Relaxed structures from a DFT study of a free-standing (100) film of 5 cation layers cut from rock salt (Fm-3m) GaN; bare

They can include metastable forms, forms that only their symmetry keeps from distorting, and reference structures, such as a clean host or a free molecule. Many lattices were held, and may come from another functional. Learned potentials proposed many of the starting structures, and made any amorphous part.

A film (5 Ga and 5 N atoms), relaxed in r2SCAN+rVV10:
10
Lattice="2.9824 0 0 0 2.9824 0 0 0 22.4" pbc="T T F"
N 2.972 0.028 6.976
Ga 1.48 1.519 7.029
Ga 2.971 0.028 9.083
N 1.481 1.519 9.097
N 2.972 0.028 11.2
Ga 1.48 1.519 11.2
Ga 2.971 0.027 13.316
N 1.481 1.519 13.303
N 2.972 0.027 15.424
Ga 1.48 1.518 15.37
